Relaxed surfaces of C3Ta4Pt2 (P-3m1)

Miller indices refer to the conventional cell with roughly a = 3.1 Å, c = 13.9 Å. A slab's termination, or an adsorbate's site, needn't be the most stable one. Unless it was free, the lattice is the bulk crystal's, which may come from another functional.

A (01-13) slab (12 C, 8 Pt and 16 Ta atoms), relaxed in r2SCAN:
36
Lattice="3.1114 0 0 -1.5557 16.2149 0 0 0 22.7525" pbc="T T F"
C 1.556 10.381 7.378
Ta 0 8.926 7.522
Ta 0 11.972 7.777
C 1.556 13.554 7.76
C 0 0.492 8.06
Pt 1.556 6.786 8.071
Ta 0 15.069 8.118
Pt 0 4.227 8.257
Ta 1.556 1.944 8.37
Ta 1.556 10.227 9.671
C 0 11.731 9.872
Pt 0 8.034 10.05
Ta 1.556 13.249 10.095
C 0 14.884 10.147
Ta 0 0.286 10.42
C 1.556 1.861 10.455
Pt 1.555 5.64 10.608
Ta 0 3.358 10.707
Ta 0 11.513 12.045
Pt 1.556 9.232 12.145
C 1.556 13.011 12.297
Ta 0 14.586 12.333
C 1.556 16.203 12.606
Ta 1.556 1.623 12.658
Pt 0 6.838 12.703
C 0 3.141 12.881
Ta 1.556 4.644 13.081
Ta 1.555 12.927 14.383
Pt 0 10.645 14.495
Ta 1.555 16.018 14.634
Pt 1.555 8.085 14.682
C 0 14.379 14.692
C 1.556 1.318 14.993
Ta 0 2.9 14.975
Ta 0 5.946 15.231
C 1.556 4.491 15.374

A (01-13) slab with F added as an adsorbate (24 C, 1 F, 16 Pt and 32 Ta atoms), relaxed in r2SCAN with the first 36 atoms held:
73
Lattice="6.2228 0 0 -1.5557 16.2149 0 0 0 22.7525" pbc="T T F"
C 1.556 10.381 6.128
C 4.667 10.381 6.128
Ta 0 8.926 6.272
Ta 3.111 8.926 6.272
Ta 0 11.972 6.527
Ta 3.111 11.972 6.527
C 1.556 13.554 6.51
C 4.667 13.554 6.51
C 0 0.492 6.81
C 3.112 0.492 6.81
Pt 1.556 6.786 6.821
Pt 4.668 6.786 6.821
Ta 0 15.069 6.868
Ta 3.112 15.069 6.868
Pt 0 4.227 7.007
Pt 3.111 4.227 7.007
Ta 1.556 1.944 7.12
Ta 4.668 1.944 7.12
Ta 1.556 10.227 8.421
Ta 4.667 10.227 8.421
C 0 11.731 8.622
C 3.111 11.731 8.622
Pt 0 8.034 8.8
Pt 3.111 8.034 8.8
Ta 1.556 13.249 8.845
Ta 4.667 13.249 8.845
C 0 14.884 8.897
C 3.111 14.884 8.897
Ta 0 0.286 9.17
Ta 3.112 0.286 9.17
C 1.556 1.861 9.205
C 4.667 1.861 9.205
Pt 1.555 5.64 9.358
Pt 4.667 5.64 9.358
Ta 0 3.358 9.457
Ta 3.112 3.358 9.457
Ta 0 11.514 10.789
Ta 3.11 11.508 10.786
Pt 1.552 9.228 10.903
Pt 4.671 9.226 10.904
C 1.557 13.004 11.043
C 4.664 13.001 11.043
Ta -0.001 14.577 11.085
Ta 3.113 14.576 11.085
Ta 1.555 1.626 11.413
Ta 4.668 1.625 11.412
Pt 0 6.772 11.372
Pt 3.11 6.863 11.448
C 1.555 16.197 11.354
C 4.667 16.201 11.355
C 0 3.149 11.64
C 3.112 3.149 11.634
Ta 1.56 4.664 11.846
Ta 4.662 4.663 11.847
Ta 1.553 12.901 13.127
Ta 4.665 12.904 13.128
Pt -0.005 10.595 13.214
Pt 3.127 10.57 13.194
Pt 1.435 7.971 13.408
Pt 4.782 7.972 13.407
C 0 14.358 13.437
C 3.109 14.358 13.438
Ta 1.555 15.993 13.381
Ta 4.665 16 13.381
C 1.555 1.305 13.738
C 4.666 1.305 13.738
Ta 0 2.897 13.727
Ta 3.111 2.869 13.723
Ta 3.111 5.916 13.95
C 1.547 4.464 14.113
C 4.674 4.464 14.112
Ta 0 5.908 14.421
F -0.002 6.128 16.273

A (01-13) slab with F added as an adsorbate (24 C, 1 F, 16 Pt and 32 Ta atoms), relaxed in r2SCAN with the first 36 atoms held:
73
Lattice="6.2228 0 0 -1.5557 16.2149 0 0 0 22.7525" pbc="T T F"
C 1.556 10.381 6.128
C 4.667 10.381 6.128
Ta 0 8.926 6.272
Ta 3.111 8.926 6.272
Ta 0 11.972 6.527
Ta 3.111 11.972 6.527
C 1.556 13.554 6.51
C 4.667 13.554 6.51
C 0 0.492 6.81
C 3.112 0.492 6.81
Pt 1.556 6.786 6.821
Pt 4.668 6.786 6.821
Ta 0 15.069 6.868
Ta 3.112 15.069 6.868
Pt 0 4.227 7.007
Pt 3.111 4.227 7.007
Ta 1.556 1.944 7.12
Ta 4.668 1.944 7.12
Ta 1.556 10.227 8.421
Ta 4.667 10.227 8.421
C 0 11.731 8.622
C 3.111 11.731 8.622
Pt 0 8.034 8.8
Pt 3.111 8.034 8.8
Ta 1.556 13.249 8.845
Ta 4.667 13.249 8.845
C 0 14.884 8.897
C 3.111 14.884 8.897
Ta 0 0.286 9.17
Ta 3.112 0.286 9.17
C 1.556 1.861 9.205
C 4.667 1.861 9.205
Pt 1.555 5.64 9.358
Pt 4.667 5.64 9.358
Ta 0 3.358 9.457
Ta 3.112 3.358 9.457
Ta -0.002 11.513 10.796
Ta 3.112 11.514 10.794
Pt 1.561 9.233 10.861
Pt 4.666 9.228 10.908
C 1.557 13.008 11.046
C 4.665 13.009 11.044
Ta 0 14.581 11.083
Ta 3.112 14.586 11.083
Ta 1.555 1.631 11.418
Ta 4.667 1.627 11.402
C 1.557 16.206 11.353
C 4.666 16.206 11.354
Pt -0.024 6.812 11.454
Pt 3.132 6.818 11.471
C 0.004 3.154 11.634
C 3.107 3.155 11.634
Ta 1.555 4.67 11.833
Ta 4.667 4.653 11.84
Ta 1.552 12.916 13.13
Ta 4.665 12.921 13.129
Pt -0.021 10.626 13.236
Pt 3.155 10.616 13.23
Pt 1.531 8.127 13.31
C 0.002 14.374 13.442
C 3.109 14.371 13.44
Ta 1.555 16.006 13.38
Ta 4.668 16.007 13.381
Pt 4.677 8.027 13.458
C 1.555 1.317 13.727
Ta -0.01 2.893 13.718
Ta 3.121 2.892 13.719
C 4.667 1.312 13.754
C 1.557 4.41 14.006
C 4.666 4.531 14.143
Ta 0.03 5.952 14.134
Ta 3.087 5.957 14.128
F 1.56 6.393 15.596

A (01-13) slab (24 C, 16 Pt and 32 Ta atoms), relaxed in r2SCAN with the first 36 atoms held:
72
Lattice="6.2228 0 0 -1.5557 16.2149 0 0 0 22.7525" pbc="T T F"
C 1.556 10.381 6.128
C 4.667 10.381 6.128
Ta 0 8.926 6.272
Ta 3.111 8.926 6.272
Ta 0 11.972 6.527
Ta 3.111 11.972 6.527
C 1.556 13.554 6.51
C 4.667 13.554 6.51
C 0 0.492 6.81
C 3.112 0.492 6.81
Pt 1.556 6.786 6.821
Pt 4.668 6.786 6.821
Ta 0 15.069 6.868
Ta 3.112 15.069 6.868
Pt 0 4.227 7.007
Pt 3.111 4.227 7.007
Ta 1.556 1.944 7.12
Ta 4.668 1.944 7.12
Ta 1.556 10.227 8.421
Ta 4.667 10.227 8.421
C 0 11.731 8.622
C 3.111 11.731 8.622
Pt 0 8.034 8.8
Pt 3.111 8.034 8.8
Ta 1.556 13.249 8.845
Ta 4.667 13.249 8.845
C 0 14.884 8.897
C 3.111 14.884 8.897
Ta 0 0.286 9.17
Ta 3.112 0.286 9.17
C 1.556 1.861 9.205
C 4.667 1.861 9.205
Pt 1.555 5.64 9.358
Pt 4.667 5.64 9.358
Ta 0 3.358 9.457
Ta 3.112 3.358 9.457
Ta -0.001 11.514 10.793
Ta 3.111 11.513 10.793
Pt 1.557 9.227 10.894
Pt 4.671 9.226 10.894
C 1.555 13.007 11.046
C 4.667 13.008 11.046
Ta 0 14.58 11.083
Ta 3.112 14.58 11.084
Ta 1.556 1.617 11.407
Ta 4.667 1.617 11.408
C 1.556 16.198 11.356
C 4.667 16.198 11.356
Pt 0 6.834 11.455
Pt 3.109 6.837 11.453
C 0 3.137 11.631
C 3.112 3.135 11.631
Ta 1.558 4.641 11.834
Ta 4.666 4.642 11.833
Ta 1.555 12.918 13.131
Ta 4.667 12.919 13.132
Pt 0.004 10.632 13.237
Pt 3.118 10.631 13.237
Pt 1.557 8.085 13.436
Pt 4.665 8.083 13.436
C 0 14.372 13.442
C 3.111 14.372 13.442
Ta 1.555 16.011 13.385
Ta 4.667 16.011 13.385
C 1.556 1.312 13.742
C 4.667 1.312 13.741
Ta 0.002 2.895 13.727
Ta 3.113 2.893 13.726
Ta 0.002 5.938 13.981
Ta 3.113 5.939 13.98
C 1.555 4.484 14.127
C 4.669 4.485 14.126
